Relaxed structures: Pnma LaYO3(100) on I41/amd BaCu2O2(001)

2 cells of LaYO3(100) on 3 of BaCu2O2(001), with [001] along [100]; the film is strained by +0.6% and −3.0% in the plane and +1.1% along its normal. The learned potential PET-MAD placed the film on the substrate, for up to three pairs of terminations. DFT then relaxed up to 6 Å on each side of the interface, with the rest of the substrate held and the rest of the film rigid, and the same atoms of each slab alone.

The interface (24 Ba, 48 Cu, 24 La, 120 O and 24 Y atoms), relaxed in r2SCAN+rVV10:
240
Lattice="5.6927 0 0 0 17.0781 0 0 0 50.4" pbc="T T F"
O 5.657 0.018 6.703
Cu 5.679 1.821 6.732
Ba 2.846 5.625 6.667
O 5.657 5.711 6.703
Cu 5.679 7.514 6.732
Ba 2.846 11.318 6.667
O 5.657 11.404 6.703
Cu 5.679 13.207 6.732
Ba 2.846 17.01 6.667
O 2.84 2.892 7.083
O 2.84 8.584 7.083
O 2.84 14.277 7.083
Cu 1.48 2.893 8.276
Cu 4.196 2.895 8.282
Cu 1.48 8.586 8.276
Cu 4.196 8.588 8.282
Cu 1.48 14.279 8.276
Cu 4.196 14.281 8.282
Ba 5.687 0.007 9.307
O 5.687 2.953 9.344
Ba 5.687 5.7 9.307
O 5.687 8.646 9.344
Ba 5.687 11.393 9.307
O 5.687 14.338 9.344
O 2.843 0.006 9.385
O 2.843 5.698 9.385
O 2.843 11.391 9.385
Cu 2.845 1.444 10.543
Cu 2.845 4.246 10.531
Cu 2.845 7.136 10.543
Cu 2.845 9.939 10.531
Cu 2.845 12.829 10.543
Cu 2.845 15.631 10.531
O 2.846 2.846 11.743
O 2.846 8.539 11.743
O 2.846 14.232 11.743
Ba 0 2.846 11.847
Ba 0 8.539 11.847
Ba 0 14.232 11.847
O 0 0 11.95
O 0 5.693 11.95
O 0 11.385 11.95
Cu 1.423 0 13.1
Cu 4.269 0 13.1
Cu 1.423 5.693 13.1
Cu 4.269 5.693 13.1
Cu 1.423 11.385 13.1
Cu 4.269 11.385 13.1
O 2.846 0 14.25
O 2.846 5.693 14.25
O 2.846 11.385 14.25
Ba 2.846 2.846 14.353
Ba 2.846 8.539 14.353
Ba 2.846 14.232 14.353
O 0 2.846 14.457
O 0 8.539 14.457
O 0 14.232 14.457
Cu 0 1.423 15.607
Cu 0 4.269 15.607
Cu 0 7.116 15.607
Cu 0 9.962 15.607
Cu 0 12.809 15.607
Cu 0 15.655 15.607
O 0 0 16.756
O 0 5.693 16.756
O 0 11.385 16.756
Ba 2.846 0 16.86
Ba 2.846 5.693 16.86
Ba 2.846 11.385 16.86
O 2.846 2.846 16.964
O 2.846 8.539 16.964
O 2.846 14.232 16.964
Cu 1.423 2.846 18.113
Cu 4.269 2.846 18.113
Cu 1.423 8.539 18.113
Cu 4.269 8.539 18.113
Cu 1.423 14.232 18.113
Cu 4.269 14.232 18.113
O 0 2.846 19.263
O 0 8.539 19.263
O 0 14.232 19.263
Ba 0 0 19.367
Ba 0 5.693 19.367
Ba 0 11.385 19.367
O 2.846 0 19.47
O 2.846 5.693 19.47
O 2.846 11.385 19.47
Cu 2.885 1.419 20.613
Cu 2.903 4.271 20.622
Cu 2.865 7.121 20.625
Cu 2.846 9.971 20.639
Cu 2.815 12.806 20.633
Cu 2.819 15.655 20.619
Ba 0.081 2.802 21.783
O 2.952 2.836 21.766
O 2.87 8.535 21.775
O 2.79 14.25 21.769
O 0.241 5.574 21.859
Ba 0.009 8.569 21.905
O 5.485 11.495 21.921
O 5.517 0.067 21.977
Ba 5.644 14.164 21.972
Cu 1.852 5.719 22.739
Cu 4.529 5.658 22.992
Cu 4.027 11.449 23.038
Cu 1.198 11.396 23.126
Cu 4.065 16.996 23.068
Cu 1.188 17.021 23.172
O 3.122 5.81 24.041
O 0.289 9.277 24.181
O 2.647 16.961 24.211
O 2.646 11.49 24.251
Cu 0.507 4.838 24.432
Ba 2.736 14.094 24.445
Ba 2.936 2.638 24.492
Ba 2.857 8.734 24.523
O 0.174 14.243 24.909
Cu 5.383 16.084 25.028
Cu 5.355 10.647 25.184
O 1.173 4.046 25.893
O 4.179 2.967 26.641
O 4.301 7.65 26.683
O 4.592 11.475 26.663
O 4.452 16.383 26.671
La 5.135 5.285 27.245
O 1.803 9.505 27.189
La 5.292 13.845 27.201
O 2.833 13.875 27.235
O 1.636 1.116 27.278
Y 2.485 11.597 27.449
Y 2.403 16.165 27.521
Y 2.254 3.226 27.691
Y 2.44 7.456 27.776
La 5.094 1.204 27.856
La 5.233 9.423 27.86
O 3 5.33 28.09
O 0.545 6.907 28.755
O 0.781 12.347 28.774
O 0.72 15.335 28.782
O 0.505 3.863 28.853
O 3.42 11.234 29.38
O 3.376 16.491 29.419
O 3.322 2.628 29.558
O 3.382 8.067 29.557
La 2.19 13.857 30.224
O 0.195 1.055 30.253
O 0.241 9.589 30.255
La 2.219 5.292 30.38
Y 5.219 11.732 30.576
Y 5.202 15.992 30.595
Y 5.161 3.186 30.669
Y 5.202 7.446 30.663
O 4.467 13.854 30.887
La 2.441 1.02 30.994
La 2.472 9.658 31.011
O 4.461 5.33 31.05
O 1.241 3.808 31.861
O 1.247 6.83 31.854
O 1.241 12.347 31.861
O 1.247 15.369 31.854
O 4.089 2.557 32.503
O 4.091 8.075 32.503
O 4.089 11.096 32.503
O 4.091 16.614 32.503
O 1.597 1.047 33.35
La 5.302 5.316 33.377
O 1.597 9.586 33.35
La 5.302 13.855 33.377
Y 2.335 3.182 33.716
Y 2.337 7.449 33.714
Y 2.335 11.721 33.716
Y 2.337 15.988 33.714
La 5.063 1.046 34.052
O 3.075 5.316 34.08
La 5.063 9.585 34.052
O 3.075 13.855 34.08
O 0.584 3.806 34.93
O 0.578 6.831 34.923
O 0.584 12.345 34.93
O 0.578 15.37 34.923
O 3.428 2.559 35.575
O 3.427 8.072 35.573
O 3.428 11.098 35.575
O 3.427 16.612 35.573
O 0.229 1.046 36.42
La 2.217 5.316 36.448
O 0.229 9.586 36.42
La 2.217 13.855 36.448
Y 5.184 3.18 36.787
Y 5.182 7.451 36.783
Y 5.184 11.719 36.787
Y 5.182 15.99 36.783
La 2.456 1.045 37.124
O 4.444 5.316 37.149
La 2.456 9.584 37.124
O 4.444 13.855 37.149
O 1.241 3.808 38.001
O 1.247 6.83 37.993
O 1.241 12.347 38.001
O 1.247 15.369 37.993
O 4.089 2.557 38.643
O 4.091 8.075 38.643
O 4.089 11.096 38.643
O 4.091 16.614 38.643
La 5.294 5.315 39.495
La 5.294 13.854 39.495
O 1.63 1.047 39.559
O 1.63 9.586 39.559
Y 2.357 3.191 39.874
Y 2.36 7.439 39.872
Y 2.357 11.73 39.874
Y 2.36 15.978 39.872
La 5.034 1.046 40.221
La 5.034 9.585 40.221
O 3.071 5.315 40.285
O 3.071 13.854 40.285
O 0.516 3.733 40.996
O 0.518 6.892 40.996
O 0.516 12.272 40.996
O 0.518 15.431 40.996
O 3.539 2.527 41.666
O 3.539 8.105 41.663
O 3.539 11.066 41.666
O 3.539 16.644 41.663
O 0.067 1.044 42.716
La 2.347 5.315 42.732
O 0.067 9.583 42.716
La 2.347 13.854 42.732
Y 5.316 3.272 42.873
Y 5.314 7.357 42.869
Y 5.316 11.811 42.873
Y 5.314 15.896 42.869
La 2.309 1.045 43.113
La 2.309 9.584 43.113
O 4.558 5.314 43.246
O 4.558 13.853 43.246
O 1.634 3.311 43.735
O 1.636 7.319 43.73
O 1.634 11.849 43.735
O 1.636 15.858 43.73

The strained slab of Pnma LaYO3(100) alone (24 La, 72 O and 24 Y atoms), relaxed in r2SCAN+rVV10:
120
Lattice="5.6927 0 0 0 17.0781 0 0 0 30.24" pbc="T T F"
O 4.481 3.046 6.648
O 4.481 7.6 6.647
O 4.481 11.585 6.648
O 4.481 16.139 6.647
O 1.721 1.054 7.102
O 1.721 9.593 7.102
La 5.155 5.323 7.269
La 5.155 13.862 7.269
Y 2.467 3.09 7.491
Y 2.467 7.556 7.489
Y 2.467 11.629 7.491
Y 2.467 16.095 7.489
O 2.893 5.323 7.609
O 2.893 13.862 7.608
La 5.193 1.053 7.656
La 5.193 9.592 7.656
O 0.703 3.826 8.706
O 0.703 6.821 8.704
O 0.703 12.365 8.706
O 0.703 15.36 8.704
O 3.377 2.647 9.367
O 3.379 8.001 9.364
O 3.377 11.186 9.367
O 3.378 16.54 9.364
O 0.232 1.054 10.096
La 2.2 5.324 10.144
O 0.232 9.594 10.096
La 2.2 13.863 10.144
Y 5.215 3.178 10.499
Y 5.215 7.469 10.497
Y 5.215 11.717 10.499
Y 5.215 16.008 10.497
O 4.488 5.324 10.775
O 4.488 13.863 10.775
La 2.46 1.052 10.875
La 2.46 9.592 10.875
O 1.25 3.816 11.731
O 1.256 6.838 11.723
O 1.25 12.355 11.731
O 1.256 15.377 11.723
O 4.098 2.565 12.373
O 4.1 8.083 12.372
O 4.098 11.104 12.373
O 4.1 16.622 12.372
O 1.607 1.055 13.22
La 5.312 5.324 13.247
O 1.607 9.594 13.22
La 5.312 13.863 13.247
Y 2.344 3.19 13.586
Y 2.346 7.457 13.584
Y 2.344 11.729 13.586
Y 2.346 15.996 13.584
La 5.072 1.054 13.922
O 3.084 5.324 13.949
La 5.072 9.592 13.922
O 3.084 13.863 13.949
O 0.593 3.814 14.799
O 0.587 6.839 14.792
O 0.593 12.354 14.799
O 0.587 15.378 14.792
O 3.437 2.567 15.444
O 3.436 8.081 15.442
O 3.437 11.107 15.444
O 3.436 16.62 15.442
O 0.238 1.054 16.29
La 2.226 5.324 16.317
O 0.238 9.594 16.29
La 2.226 13.863 16.317
Y 5.193 3.188 16.656
Y 5.191 7.459 16.653
Y 5.193 11.727 16.656
Y 5.191 15.998 16.653
La 2.466 1.053 16.993
O 4.453 5.324 17.019
La 2.466 9.592 16.993
O 4.453 13.864 17.019
O 1.25 3.816 17.871
O 1.256 6.838 17.863
O 1.25 12.355 17.871
O 1.256 15.377 17.863
O 4.098 2.565 18.512
O 4.1 8.083 18.512
O 4.098 11.104 18.512
O 4.1 16.622 18.512
O 1.639 1.055 19.429
La 5.303 5.323 19.365
O 1.639 9.594 19.429
La 5.303 13.862 19.365
Y 2.366 3.199 19.744
Y 2.369 7.447 19.741
Y 2.366 11.738 19.744
Y 2.369 15.986 19.741
La 5.043 1.054 20.09
La 5.043 9.594 20.09
O 3.08 5.323 20.155
O 3.08 13.862 20.155
O 0.525 3.741 20.866
O 0.528 6.9 20.865
O 0.525 12.28 20.866
O 0.528 15.439 20.865
O 3.549 2.535 21.536
O 3.549 8.113 21.532
O 3.549 11.074 21.536
O 3.549 16.652 21.532
O 0.076 1.052 22.585
La 2.356 5.323 22.601
O 0.076 9.591 22.585
La 2.356 13.862 22.601
Y 5.325 3.28 22.742
Y 5.324 7.365 22.738
Y 5.325 11.819 22.742
Y 5.324 15.904 22.738
La 2.318 1.053 22.982
La 2.318 9.592 22.982
O 4.567 5.322 23.115
O 4.567 13.861 23.115
O 1.643 3.318 23.604
O 1.645 7.327 23.599
O 1.643 11.857 23.604
O 1.645 15.866 23.599
